Relaxed surfaces of Sb4Te3 (R-3m)

Miller indices refer to the conventional cell with roughly a = 4.3 Å, c = 83.6 Å. A slab's termination, or an adsorbate's site, needn't be the most stable one. Unless it was free, the lattice is the bulk crystal's, which may come from another functional.

A (0001) slab (8 Sb and 6 Te atoms), relaxed in RPBE:
14
Lattice="4.302 0 0 -2.151 3.7256 0 0 0 39.545" pbc="T T F"
Sb 0 2.484 3.231
Sb 0 0 4.796
Sb 2.151 1.242 7.372
Sb 0 2.484 8.938
Te 0 0 15.399
Sb 2.151 1.242 17.129
Te 0 2.484 19.165
Sb 0 0 21.2
Te 2.151 1.242 22.93
Te 0 0 28.783
Sb 2.151 1.242 30.513
Te 0 2.484 32.549
Sb 0 0 34.584
Te 2.151 1.242 36.314

A (0001) slab with C added as an adsorbate (1 C, 24 Sb and 18 Te atoms), relaxed in RPBE with the first 36 atoms held:
43
Lattice="0 7.4513 0 -6.453 3.7256 0 0 0 39.545" pbc="T T F"
Sb -4.302 2.484 3.231
Sb 0 2.484 3.231
Sb -2.151 6.209 3.231
Sb 0 0 4.796
Sb -2.151 3.726 4.796
Sb -4.302 7.451 4.796
Sb -2.151 1.242 7.372
Sb -4.302 4.968 7.372
Sb 0 4.968 7.372
Sb -4.302 2.484 8.938
Sb 0 2.484 8.938
Sb -2.151 6.209 8.938
Te 0 0 15.399
Te -2.151 3.726 15.399
Te -4.302 7.451 15.399
Sb -2.151 1.242 17.129
Sb -4.302 4.968 17.129
Sb 0 4.968 17.129
Te -4.302 2.484 19.165
Te 0 2.484 19.165
Te -2.151 6.209 19.165
Te 0 0 28.783
Te -2.151 3.726 28.783
Te -4.302 7.451 28.783
Sb -2.151 1.242 30.513
Sb -4.302 4.968 30.513
Sb 0 4.968 30.513
Te -4.302 2.484 32.549
Te 0 2.484 32.549
Te -2.151 6.209 32.549
Sb 0 0 34.584
Sb -2.151 3.726 34.584
Sb -4.302 7.451 34.584
Te -2.151 1.242 36.314
Te -4.302 4.968 36.314
Te 0 4.968 36.314
Sb -1.955 3.786 21.132
Sb -4.153 7.592 21.13
Sb -0.035 7.432 21.625
Te -2.248 1.371 22.999
Te -6.389 8.546 22.999
C -5.417 4.326 23.343
Te -3.75 5.284 23.657

A (0001) slab with C added as an adsorbate (1 C, 24 Sb and 18 Te atoms), relaxed in RPBE with the first 36 atoms held:
43
Lattice="0 7.4513 0 -6.453 3.7256 0 0 0 39.545" pbc="T T F"
Sb -4.302 2.484 3.231
Sb 0 2.484 3.231
Sb -2.151 6.209 3.231
Sb 0 0 4.796
Sb -2.151 3.726 4.796
Sb -4.302 7.451 4.796
Sb -2.151 1.242 7.372
Sb -4.302 4.968 7.372
Sb 0 4.968 7.372
Sb -4.302 2.484 8.938
Sb 0 2.484 8.938
Sb -2.151 6.209 8.938
Te 0 0 15.399
Te -2.151 3.726 15.399
Te -4.302 7.451 15.399
Sb -2.151 1.242 17.129
Sb -4.302 4.968 17.129
Sb 0 4.968 17.129
Te -4.302 2.484 19.165
Te 0 2.484 19.165
Te -2.151 6.209 19.165
Te 0 0 28.783
Te -2.151 3.726 28.783
Te -4.302 7.451 28.783
Sb -2.151 1.242 30.513
Sb -4.302 4.968 30.513
Sb 0 4.968 30.513
Te -4.302 2.484 32.549
Te 0 2.484 32.549
Te -2.151 6.209 32.549
Sb 0 0 34.584
Sb -2.151 3.726 34.584
Sb -4.302 7.451 34.584
Te -2.151 1.242 36.314
Te -4.302 4.968 36.314
Te 0 4.968 36.314
Sb -6.362 3.919 21.13
Sb -2.66 3.721 21.336
Sb -4.02 7.649 22.083
C -4.551 3.98 22.507
Te -1.702 1.5 23.161
Te -5.419 9.722 23.621
Te -3.975 5.497 23.996

A (0001) slab with C added as an adsorbate (1 C, 24 Sb and 18 Te atoms), relaxed in RPBE with the first 36 atoms held:
43
Lattice="0 7.4513 0 -6.453 3.7256 0 0 0 39.545" pbc="T T F"
Sb -4.302 2.484 3.231
Sb 0 2.484 3.231
Sb -2.151 6.209 3.231
Sb 0 0 4.796
Sb -2.151 3.726 4.796
Sb -4.302 7.451 4.796
Sb -2.151 1.242 7.372
Sb -4.302 4.968 7.372
Sb 0 4.968 7.372
Sb -4.302 2.484 8.938
Sb 0 2.484 8.938
Sb -2.151 6.209 8.938
Te 0 0 15.399
Te -2.151 3.726 15.399
Te -4.302 7.451 15.399
Sb -2.151 1.242 17.129
Sb -4.302 4.968 17.129
Sb 0 4.968 17.129
Te -4.302 2.484 19.165
Te 0 2.484 19.165
Te -2.151 6.209 19.165
Te 0 0 28.783
Te -2.151 3.726 28.783
Te -4.302 7.451 28.783
Sb -2.151 1.242 30.513
Sb -4.302 4.968 30.513
Sb 0 4.968 30.513
Te -4.302 2.484 32.549
Te 0 2.484 32.549
Te -2.151 6.209 32.549
Sb 0 0 34.584
Sb -2.151 3.726 34.584
Sb -4.302 7.451 34.584
Te -2.151 1.242 36.314
Te -4.302 4.968 36.314
Te 0 4.968 36.314
Sb -4.309 7.452 20.503
Sb -0.226 7.381 23.013
Sb -2.358 3.823 23.731
Te -6.218 8.554 24.172
C -5.789 5.074 24.365
Te -1.335 1.414 25.184
Te -4.151 4.762 25.741

A (0001) slab with C added as an adsorbate (1 C, 24 Sb and 18 Te atoms, net moment 1.7 μB), relaxed in RPBE with the first 36 atoms held:
43
Lattice="0 7.4513 0 -6.453 3.7256 0 0 0 39.545" pbc="T T F"
Sb -4.302 2.484 3.231
Sb 0 2.484 3.231
Sb -2.151 6.209 3.231
Sb 0 0 4.796
Sb -2.151 3.726 4.796
Sb -4.302 7.451 4.796
Sb -2.151 1.242 7.372
Sb -4.302 4.968 7.372
Sb 0 4.968 7.372
Sb -4.302 2.484 8.938
Sb 0 2.484 8.938
Sb -2.151 6.209 8.938
Te 0 0 15.399
Te -2.151 3.726 15.399
Te -4.302 7.451 15.399
Sb -2.151 1.242 17.129
Sb -4.302 4.968 17.129
Sb 0 4.968 17.129
Te -4.302 2.484 19.165
Te 0 2.484 19.165
Te -2.151 6.209 19.165
Te 0 0 28.783
Te -2.151 3.726 28.783
Te -4.302 7.451 28.783
Sb -2.151 1.242 30.513
Sb -4.302 4.968 30.513
Sb 0 4.968 30.513
Te -4.302 2.484 32.549
Te 0 2.484 32.549
Te -2.151 6.209 32.549
Sb 0 0 34.584
Sb -2.151 3.726 34.584
Sb -4.302 7.451 34.584
Te -2.151 1.242 36.314
Te -4.302 4.968 36.314
Te 0 4.968 36.314
Sb -2.132 3.702 21.205
Sb -6.353 3.787 21.225
Sb -4.321 7.488 21.206
Te -3.959 5.172 23.124
Te -0.263 5.168 23.106
Te -2.114 8.376 23.103
C -2.104 6.244 23.584

A (0001) slab (24 Sb and 18 Te atoms), relaxed in RPBE with the first 36 atoms held:
42
Lattice="0 7.4513 0 -6.453 3.7256 0 0 0 39.545" pbc="T T F"
Sb -4.302 2.484 3.231
Sb 0 2.484 3.231
Sb -2.151 6.209 3.231
Sb 0 0 4.796
Sb -2.151 3.726 4.796
Sb -4.302 7.451 4.796
Sb -2.151 1.242 7.372
Sb -4.302 4.968 7.372
Sb 0 4.968 7.372
Sb -4.302 2.484 8.938
Sb 0 2.484 8.938
Sb -2.151 6.209 8.938
Te 0 0 15.399
Te -2.151 3.726 15.399
Te -4.302 7.451 15.399
Sb -2.151 1.242 17.129
Sb -4.302 4.968 17.129
Sb 0 4.968 17.129
Te -4.302 2.484 19.165
Te 0 2.484 19.165
Te -2.151 6.209 19.165
Te 0 0 28.783
Te -2.151 3.726 28.783
Te -4.302 7.451 28.783
Sb -2.151 1.242 30.513
Sb -4.302 4.968 30.513
Sb 0 4.968 30.513
Te -4.302 2.484 32.549
Te 0 2.484 32.549
Te -2.151 6.209 32.549
Sb 0 0 34.584
Sb -2.151 3.726 34.584
Sb -4.302 7.451 34.584
Te -2.151 1.242 36.314
Te -4.302 4.968 36.314
Te 0 4.968 36.314
Sb -6.445 3.731 21.283
Sb -2.142 3.73 21.268
Sb -4.293 7.457 21.267
Te -2.147 1.249 22.994
Te -4.29 4.975 22.995
Te -6.445 8.693 22.994

A (0001) slab with N added as an adsorbate (1 N, 24 Sb and 18 Te atoms, net moment 0.8 μB), relaxed in RPBE with the first 36 atoms held:
43
Lattice="0 7.4513 0 -6.453 3.7256 0 0 0 39.545" pbc="T T F"
Sb -4.302 2.484 3.231
Sb 0 2.484 3.231
Sb -2.151 6.209 3.231
Sb 0 0 4.796
Sb -2.151 3.726 4.796
Sb -4.302 7.451 4.796
Sb -2.151 1.242 7.372
Sb -4.302 4.968 7.372
Sb 0 4.968 7.372
Sb -4.302 2.484 8.938
Sb 0 2.484 8.938
Sb -2.151 6.209 8.938
Te 0 0 15.399
Te -2.151 3.726 15.399
Te -4.302 7.451 15.399
Sb -2.151 1.242 17.129
Sb -4.302 4.968 17.129
Sb 0 4.968 17.129
Te -4.302 2.484 19.165
Te 0 2.484 19.165
Te -2.151 6.209 19.165
Te 0 0 28.783
Te -2.151 3.726 28.783
Te -4.302 7.451 28.783
Sb -2.151 1.242 30.513
Sb -4.302 4.968 30.513
Sb 0 4.968 30.513
Te -4.302 2.484 32.549
Te 0 2.484 32.549
Te -2.151 6.209 32.549
Sb 0 0 34.584
Sb -2.151 3.726 34.584
Sb -4.302 7.451 34.584
Te -2.151 1.242 36.314
Te -4.302 4.968 36.314
Te 0 4.968 36.314
Sb -4.414 7.544 21.176
Sb -0.131 7.507 21.183
Sb -2.147 3.727 21.647
Te -2.179 8.532 23.02
Te -6.33 8.799 23.018
N -3.203 4.347 23.286
Te -4.894 5.311 23.322

A (0001) slab with N added as an adsorbate (1 N, 24 Sb and 18 Te atoms), relaxed in RPBE with the first 36 atoms held:
43
Lattice="0 7.4513 0 -6.453 3.7256 0 0 0 39.545" pbc="T T F"
Sb -4.302 2.484 3.231
Sb 0 2.484 3.231
Sb -2.151 6.209 3.231
Sb 0 0 4.796
Sb -2.151 3.726 4.796
Sb -4.302 7.451 4.796
Sb -2.151 1.242 7.372
Sb -4.302 4.968 7.372
Sb 0 4.968 7.372
Sb -4.302 2.484 8.938
Sb 0 2.484 8.938
Sb -2.151 6.209 8.938
Te 0 0 15.399
Te -2.151 3.726 15.399
Te -4.302 7.451 15.399
Sb -2.151 1.242 17.129
Sb -4.302 4.968 17.129
Sb 0 4.968 17.129
Te -4.302 2.484 19.165
Te 0 2.484 19.165
Te -2.151 6.209 19.165
Te 0 0 28.783
Te -2.151 3.726 28.783
Te -4.302 7.451 28.783
Sb -2.151 1.242 30.513
Sb -4.302 4.968 30.513
Sb 0 4.968 30.513
Te -4.302 2.484 32.549
Te 0 2.484 32.549
Te -2.151 6.209 32.549
Sb 0 0 34.584
Sb -2.151 3.726 34.584
Sb -4.302 7.451 34.584
Te -2.151 1.242 36.314
Te -4.302 4.968 36.314
Te 0 4.968 36.314
Sb -6.399 3.764 21.051
Sb -2.063 3.829 21.246
Sb -4.253 7.607 21.617
Te -0.042 5.094 22.972
N -3.225 4.025 23.072
Te -4.947 5.154 23.37
Te -2.817 2.032 23.58

A (0001) slab with N added as an adsorbate (1 N, 24 Sb and 18 Te atoms), relaxed in RPBE with the first 36 atoms held:
43
Lattice="0 7.4513 0 -6.453 3.7256 0 0 0 39.545" pbc="T T F"
Sb -4.302 2.484 3.231
Sb 0 2.484 3.231
Sb -2.151 6.209 3.231
Sb 0 0 4.796
Sb -2.151 3.726 4.796
Sb -4.302 7.451 4.796
Sb -2.151 1.242 7.372
Sb -4.302 4.968 7.372
Sb 0 4.968 7.372
Sb -4.302 2.484 8.938
Sb 0 2.484 8.938
Sb -2.151 6.209 8.938
Te 0 0 15.399
Te -2.151 3.726 15.399
Te -4.302 7.451 15.399
Sb -2.151 1.242 17.129
Sb -4.302 4.968 17.129
Sb 0 4.968 17.129
Te -4.302 2.484 19.165
Te 0 2.484 19.165
Te -2.151 6.209 19.165
Te 0 0 28.783
Te -2.151 3.726 28.783
Te -4.302 7.451 28.783
Sb -2.151 1.242 30.513
Sb -4.302 4.968 30.513
Sb 0 4.968 30.513
Te -4.302 2.484 32.549
Te 0 2.484 32.549
Te -2.151 6.209 32.549
Sb 0 0 34.584
Sb -2.151 3.726 34.584
Sb -4.302 7.451 34.584
Te -2.151 1.242 36.314
Te -4.302 4.968 36.314
Te 0 4.968 36.314
Sb -4.066 7.348 21.058
Sb -2.094 3.562 21.42
Sb -6.241 3.806 21.4
Te -3.958 5.119 23.11
Te -2.084 8.313 23.134
Te -0.388 5.211 23.284
N -2.078 6.209 23.844

A (0001) slab with H added as an adsorbate (1 H, 24 Sb and 18 Te atoms, net moment 0.6 μB), relaxed in RPBE with the first 36 atoms held:
43
Lattice="0 7.4513 0 -6.453 3.7256 0 0 0 39.545" pbc="T T F"
Sb -4.302 2.484 3.231
Sb 0 2.484 3.231
Sb -2.151 6.209 3.231
Sb 0 0 4.796
Sb -2.151 3.726 4.796
Sb -4.302 7.451 4.796
Sb -2.151 1.242 7.372
Sb -4.302 4.968 7.372
Sb 0 4.968 7.372
Sb -4.302 2.484 8.938
Sb 0 2.484 8.938
Sb -2.151 6.209 8.938
Te 0 0 15.399
Te -2.151 3.726 15.399
Te -4.302 7.451 15.399
Sb -2.151 1.242 17.129
Sb -4.302 4.968 17.129
Sb 0 4.968 17.129
Te -4.302 2.484 19.165
Te 0 2.484 19.165
Te -2.151 6.209 19.165
Te 0 0 28.783
Te -2.151 3.726 28.783
Te -4.302 7.451 28.783
Sb -2.151 1.242 30.513
Sb -4.302 4.968 30.513
Sb 0 4.968 30.513
Te -4.302 2.484 32.549
Te 0 2.484 32.549
Te -2.151 6.209 32.549
Sb 0 0 34.584
Sb -2.151 3.726 34.584
Sb -4.302 7.451 34.584
Te -2.151 1.242 36.314
Te -4.302 4.968 36.314
Te 0 4.968 36.314
Sb -2.029 3.652 21.1
Sb -0.047 7.437 21.311
Sb -4.317 7.493 21.317
Te -2.181 1.272 22.963
Te -0.044 4.976 22.964
Te -4.52 5.092 23.295
H -5.705 5.77 24.297

A (0001) slab with H added as an adsorbate (1 H, 24 Sb and 18 Te atoms), relaxed in RPBE with the first 36 atoms held:
43
Lattice="0 7.4513 0 -6.453 3.7256 0 0 0 39.545" pbc="T T F"
Sb -4.302 2.484 3.231
Sb 0 2.484 3.231
Sb -2.151 6.209 3.231
Sb 0 0 4.796
Sb -2.151 3.726 4.796
Sb -4.302 7.451 4.796
Sb -2.151 1.242 7.372
Sb -4.302 4.968 7.372
Sb 0 4.968 7.372
Sb -4.302 2.484 8.938
Sb 0 2.484 8.938
Sb -2.151 6.209 8.938
Te 0 0 15.399
Te -2.151 3.726 15.399
Te -4.302 7.451 15.399
Sb -2.151 1.242 17.129
Sb -4.302 4.968 17.129
Sb 0 4.968 17.129
Te -4.302 2.484 19.165
Te 0 2.484 19.165
Te -2.151 6.209 19.165
Te 0 0 28.783
Te -2.151 3.726 28.783
Te -4.302 7.451 28.783
Sb -2.151 1.242 30.513
Sb -4.302 4.968 30.513
Sb 0 4.968 30.513
Te -4.302 2.484 32.549
Te 0 2.484 32.549
Te -2.151 6.209 32.549
Sb 0 0 34.584
Sb -2.151 3.726 34.584
Sb -4.302 7.451 34.584
Te -2.151 1.242 36.314
Te -4.302 4.968 36.314
Te 0 4.968 36.314
Sb -2.019 3.648 21.227
Sb -0.146 7.367 21.216
Sb -4.303 7.603 21.227
Te -0.002 4.968 22.974
Te -2.151 8.691 22.974
Te -4.289 4.975 23.077
H -4.207 5.027 24.78

A (0001) slab with H added as an adsorbate (1 H, 24 Sb and 18 Te atoms), relaxed in RPBE with the first 36 atoms held:
43
Lattice="0 7.4513 0 -6.453 3.7256 0 0 0 39.545" pbc="T T F"
Sb -4.302 2.484 3.231
Sb 0 2.484 3.231
Sb -2.151 6.209 3.231
Sb 0 0 4.796
Sb -2.151 3.726 4.796
Sb -4.302 7.451 4.796
Sb -2.151 1.242 7.372
Sb -4.302 4.968 7.372
Sb 0 4.968 7.372
Sb -4.302 2.484 8.938
Sb 0 2.484 8.938
Sb -2.151 6.209 8.938
Te 0 0 15.399
Te -2.151 3.726 15.399
Te -4.302 7.451 15.399
Sb -2.151 1.242 17.129
Sb -4.302 4.968 17.129
Sb 0 4.968 17.129
Te -4.302 2.484 19.165
Te 0 2.484 19.165
Te -2.151 6.209 19.165
Te 0 0 28.783
Te -2.151 3.726 28.783
Te -4.302 7.451 28.783
Sb -2.151 1.242 30.513
Sb -4.302 4.968 30.513
Sb 0 4.968 30.513
Te -4.302 2.484 32.549
Te 0 2.484 32.549
Te -2.151 6.209 32.549
Sb 0 0 34.584
Sb -2.151 3.726 34.584
Sb -4.302 7.451 34.584
Te -2.151 1.242 36.314
Te -4.302 4.968 36.314
Te 0 4.968 36.314
Sb -0.133 7.37 21.089
Sb -2.106 3.706 21.316
Sb -4.294 7.493 21.327
Te -2.109 1.243 22.964
Te -6.432 8.726 22.965
Te -4.092 5.092 23.301
H -2.979 5.751 24.391

A (0001) slab with H added as an adsorbate (1 H, 24 Sb and 18 Te atoms), relaxed in RPBE with the first 36 atoms held:
43
Lattice="0 7.4513 0 -6.453 3.7256 0 0 0 39.545" pbc="T T F"
Sb -4.302 2.484 3.231
Sb 0 2.484 3.231
Sb -2.151 6.209 3.231
Sb 0 0 4.796
Sb -2.151 3.726 4.796
Sb -4.302 7.451 4.796
Sb -2.151 1.242 7.372
Sb -4.302 4.968 7.372
Sb 0 4.968 7.372
Sb -4.302 2.484 8.938
Sb 0 2.484 8.938
Sb -2.151 6.209 8.938
Te 0 0 15.399
Te -2.151 3.726 15.399
Te -4.302 7.451 15.399
Sb -2.151 1.242 17.129
Sb -4.302 4.968 17.129
Sb 0 4.968 17.129
Te -4.302 2.484 19.165
Te 0 2.484 19.165
Te -2.151 6.209 19.165
Te 0 0 28.783
Te -2.151 3.726 28.783
Te -4.302 7.451 28.783
Sb -2.151 1.242 30.513
Sb -4.302 4.968 30.513
Sb 0 4.968 30.513
Te -4.302 2.484 32.549
Te 0 2.484 32.549
Te -2.151 6.209 32.549
Sb 0 0 34.584
Sb -2.151 3.726 34.584
Sb -4.302 7.451 34.584
Te -2.151 1.242 36.314
Te -4.302 4.968 36.314
Te 0 4.968 36.314
Sb -2.151 3.726 21.041
Sb -4.302 7.451 21.041
Te -0.001 4.488 23.12
Te -3.892 5.204 23.11
Sb -0.002 7.45 23.061
Te -2.567 8.932 23.12
H -6.446 3.73 24.784

A (0001) slab with Te3 beyond the crystal's formula (12 Sb and 12 Te atoms), relaxed in r2SCAN+rVV10:
24
Lattice="4.302 0 0 -2.151 3.7256 0 0 0 59.9579" pbc="T T F"
Te 0 0 7.129
Sb 2.151 1.242 8.804
Te 0 2.484 10.781
Sb 0 0 12.747
Te 2.151 1.242 14.443
Te 0 2.484 17.386
Sb 0 0 19.067
Te 2.151 1.242 21.047
Sb 0 2.484 23.002
Te 0 0 24.705
Sb 2.151 1.242 27.281
Sb 0 2.484 28.804
Sb 0 0 31.154
Sb 2.151 1.242 32.677
Te 0 2.484 35.253
Sb 0 0 36.956
Te 2.151 1.242 38.911
Sb 0 2.484 40.891
Te 0 0 42.571
Te 2.151 1.242 45.515
Sb 0 2.484 47.211
Te 0 0 49.177
Sb 2.151 1.242 51.153
Te 0 2.484 52.829

A (0001) slab (8 Sb and 6 Te atoms), relaxed in r2SCAN+rVV10:
14
Lattice="4.302 0 0 -2.151 3.7256 0 0 0 39.4399" pbc="T T F"
Te 0 0 7.145
Sb 2.151 1.242 8.812
Te 0 2.484 10.792
Sb 0 0 12.749
Te 2.151 1.242 14.454
Sb 0 2.484 17.022
Sb 0 0 18.545
Sb 2.151 1.242 20.895
Sb 0 2.484 22.418
Te 0 0 24.986
Sb 2.151 1.242 26.691
Te 0 2.484 28.648
Sb 0 0 30.628
Te 2.151 1.242 32.295

A (0001) slab with Sb4 beyond the crystal's formula (12 Sb and 6 Te atoms), relaxed in r2SCAN+rVV10:
18
Lattice="4.302 0 0 -2.151 3.7256 0 0 0 47.766" pbc="T T F"
Sb 0 0 7.109
Sb 2.151 1.242 8.631
Sb 0 2.484 10.985
Sb 0 0 12.506
Te 2.151 1.242 15.094
Sb 0 2.484 16.795
Te 0 0 18.751
Sb 2.151 1.242 20.724
Te 0 2.484 22.406
Te 0 0 25.36
Sb 2.151 1.242 27.042
Te 0 2.484 29.015
Sb 0 0 30.971
Te 2.151 1.242 32.672
Sb 0 2.484 35.26
Sb 0 0 36.781
Sb 2.151 1.242 39.135
Sb 0 2.484 40.657
